Relaxed structures: I41/amd Sn(110) on Fm-3m TiN(100)

6 cells of Sn(110) on 9 of TiN(100), with [1-11] along [011]; the film is strained by +4.0% and −1.7% in the plane and −0.8% along its normal. The learned potential PET-MAD placed the film on the substrate, for up to three pairs of terminations. DFT then relaxed up to 6 Å on each side of the interface, with the rest of the substrate held and the rest of the film rigid, and the same atoms of each slab alone.

The interface (N54Sn36Ti54), relaxed in r2SCAN+rVV10:
144
Lattice="-8.9787 0 0 -2.9929 -8.9787 0 0 0 38.4" pbc="T T F"
N -8.977 -5.986 7.408
N -5.984 -5.986 7.408
N -2.992 -5.986 7.408
N -8.977 -2.993 7.408
N -5.984 -2.993 7.408
N -2.992 -2.993 7.408
N -8.977 0 7.408
N -5.984 0 7.408
N -2.991 0 7.408
Ti -10.475 -7.485 7.591
Ti -7.482 -7.485 7.591
Ti -4.489 -7.485 7.591
Ti -7.482 -4.492 7.591
Ti -4.489 -4.492 7.591
Ti -1.496 -4.492 7.591
Ti -7.482 -1.499 7.591
Ti -4.489 -1.499 7.591
Ti -1.496 -1.499 7.591
N -10.475 -7.484 9.572
N -7.482 -7.484 9.572
N -4.49 -7.484 9.572
Ti -8.981 -5.988 9.592
Ti -5.988 -5.988 9.592
Ti -2.995 -5.988 9.592
N -7.482 -4.491 9.572
N -4.49 -4.491 9.572
N -1.497 -4.491 9.572
Ti -8.981 -2.995 9.592
Ti -5.988 -2.995 9.592
Ti -2.995 -2.995 9.592
N -7.483 -1.498 9.572
N -4.49 -1.498 9.572
N -1.497 -1.498 9.572
Ti -5.988 -0.002 9.592
Ti -2.995 -0.002 9.592
Ti -0.002 -0.002 9.592
Ti -10.478 -7.482 11.672
Ti -7.485 -7.482 11.672
Ti -4.492 -7.482 11.672
N -8.979 -5.987 11.701
N -5.986 -5.987 11.701
N -2.993 -5.987 11.701
Ti -7.485 -4.49 11.672
Ti -4.492 -4.49 11.672
Ti -1.499 -4.49 11.672
N -8.979 -2.994 11.701
N -5.986 -2.994 11.701
N -2.993 -2.994 11.701
Ti -7.485 -1.497 11.672
Ti -4.492 -1.497 11.672
Ti -1.499 -1.497 11.672
N -5.986 -0.001 11.701
N -2.993 -0.001 11.701
N -0.001 -0.001 11.701
N -10.478 -7.483 13.775
N -7.484 -7.483 13.775
N -4.492 -7.483 13.778
Ti -8.982 -5.987 13.822
Ti -5.988 -5.986 13.822
Ti -2.993 -5.988 13.818
N -7.485 -4.49 13.776
N -4.492 -4.49 13.776
N -1.498 -4.491 13.773
Ti -8.982 -2.993 13.819
Ti -5.987 -2.994 13.82
Ti -2.996 -2.994 13.822
N -7.485 -1.497 13.776
N -4.492 -1.497 13.773
N -1.499 -1.497 13.776
Ti -5.988 -0.002 13.822
Ti -2.997 0 13.818
Ti -0.002 -0.002 13.822
Ti -10.497 -7.498 15.899
Ti -7.468 -7.47 15.898
Ti -4.49 -7.482 15.908
N -8.982 -5.988 15.938
N -5.99 -5.987 15.937
N -2.994 -5.987 15.94
Ti -7.475 -4.477 15.904
Ti -4.505 -4.512 15.902
Ti -1.497 -4.485 15.896
N -8.985 -2.994 15.938
N -5.987 -2.995 15.935
N -2.996 -2.995 15.935
Ti -7.494 -1.51 15.904
Ti -4.498 -1.508 15.895
Ti -1.487 -1.477 15.903
N -5.988 -0.001 15.939
N -2.998 -0.001 15.942
N -0.003 -0.002 15.937
Ti -8.983 -5.989 17.94
Ti -2.996 -2.994 17.93
Ti -5.981 0 17.943
N -10.46 -7.497 17.995
N -7.504 -7.471 17.997
N -4.491 -7.483 18.035
Ti -5.991 -5.987 17.998
Ti -2.981 -5.986 17.991
N -7.496 -4.487 18.029
N -4.474 -4.498 18.016
N -1.505 -4.483 17.977
Ti -8.992 -2.997 17.994
Ti -5.989 -2.992 17.996
N -7.475 -1.501 18.027
N -4.49 -1.507 17.974
N -1.52 -1.49 18.018
Ti -3.012 -0.002 17.984
Ti -0.006 -0.003 18
Sn -10.833 -5.978 20.863
Sn -5.331 -2.955 20.914
Sn -4.09 -0.05 20.915
Sn -6.129 -6.042 20.959
Sn -9.562 -3.083 20.957
Sn -8.744 -0.047 20.956
Sn -8.623 -6.994 22.686
Sn -3.158 -3.943 22.743
Sn -2.062 -1.056 22.817
Sn -6.635 -0.954 22.825
Sn -4.11 -6.983 22.863
Sn -7.562 -4.045 22.858
Sn -10.931 -7.355 24.927
Sn -6.467 -7.408 24.908
Sn -9.959 -4.392 24.911
Sn -5.438 -4.387 24.92
Sn -8.93 -1.404 24.929
Sn -4.477 -1.381 24.933
Sn -8.997 -8.575 26.949
Sn -4.508 -8.575 26.949
Sn -7.999 -5.582 26.949
Sn -3.51 -5.582 26.949
Sn -7.002 -2.59 26.949
Sn -2.512 -2.59 26.949
Sn -11.244 -8.582 29.086
Sn -6.755 -8.582 29.086
Sn -10.247 -5.59 29.086
Sn -5.757 -5.59 29.086
Sn -9.249 -2.597 29.086
Sn -4.76 -2.597 29.086
Sn -8.491 -7.077 31.005
Sn -4.002 -7.077 31.005
Sn -7.494 -4.084 31.005
Sn -3.004 -4.084 31.005
Sn -6.496 -1.091 31.005
Sn -2.006 -1.091 31.005

The strained slab of I41/amd Sn(110) alone (Sn36), relaxed in r2SCAN+rVV10:
36
Lattice="-8.9787 0 0 -2.9929 -8.9787 0 0 0 24" pbc="T T F"
Sn -10.724 -7.962 6.935
Sn -6.234 -7.963 6.935
Sn -9.725 -4.971 6.932
Sn -5.235 -4.971 6.931
Sn -8.726 -1.977 6.933
Sn -4.237 -1.977 6.934
Sn -8.345 -7.046 8.838
Sn -3.856 -7.045 8.837
Sn -7.346 -4.053 8.835
Sn -2.856 -4.053 8.835
Sn -6.348 -1.06 8.837
Sn -1.858 -1.06 8.836
Sn -10.459 -6.591 10.95
Sn -5.97 -6.591 10.949
Sn -9.462 -3.598 10.947
Sn -4.973 -3.597 10.947
Sn -8.464 -0.605 10.949
Sn -3.974 -0.605 10.949
Sn -8.974 -8.508 13.002
Sn -4.485 -8.508 13.002
Sn -7.977 -5.515 13.002
Sn -3.487 -5.515 13.002
Sn -6.979 -2.522 13.002
Sn -2.49 -2.522 13.002
Sn -11.222 -8.515 15.139
Sn -6.732 -8.515 15.139
Sn -10.224 -5.522 15.139
Sn -5.735 -5.522 15.139
Sn -9.226 -2.529 15.139
Sn -4.737 -2.529 15.139
Sn -8.469 -7.01 17.057
Sn -3.979 -7.01 17.057
Sn -7.471 -4.017 17.057
Sn -2.982 -4.017 17.057
Sn -6.473 -1.024 17.057
Sn -1.984 -1.024 17.057
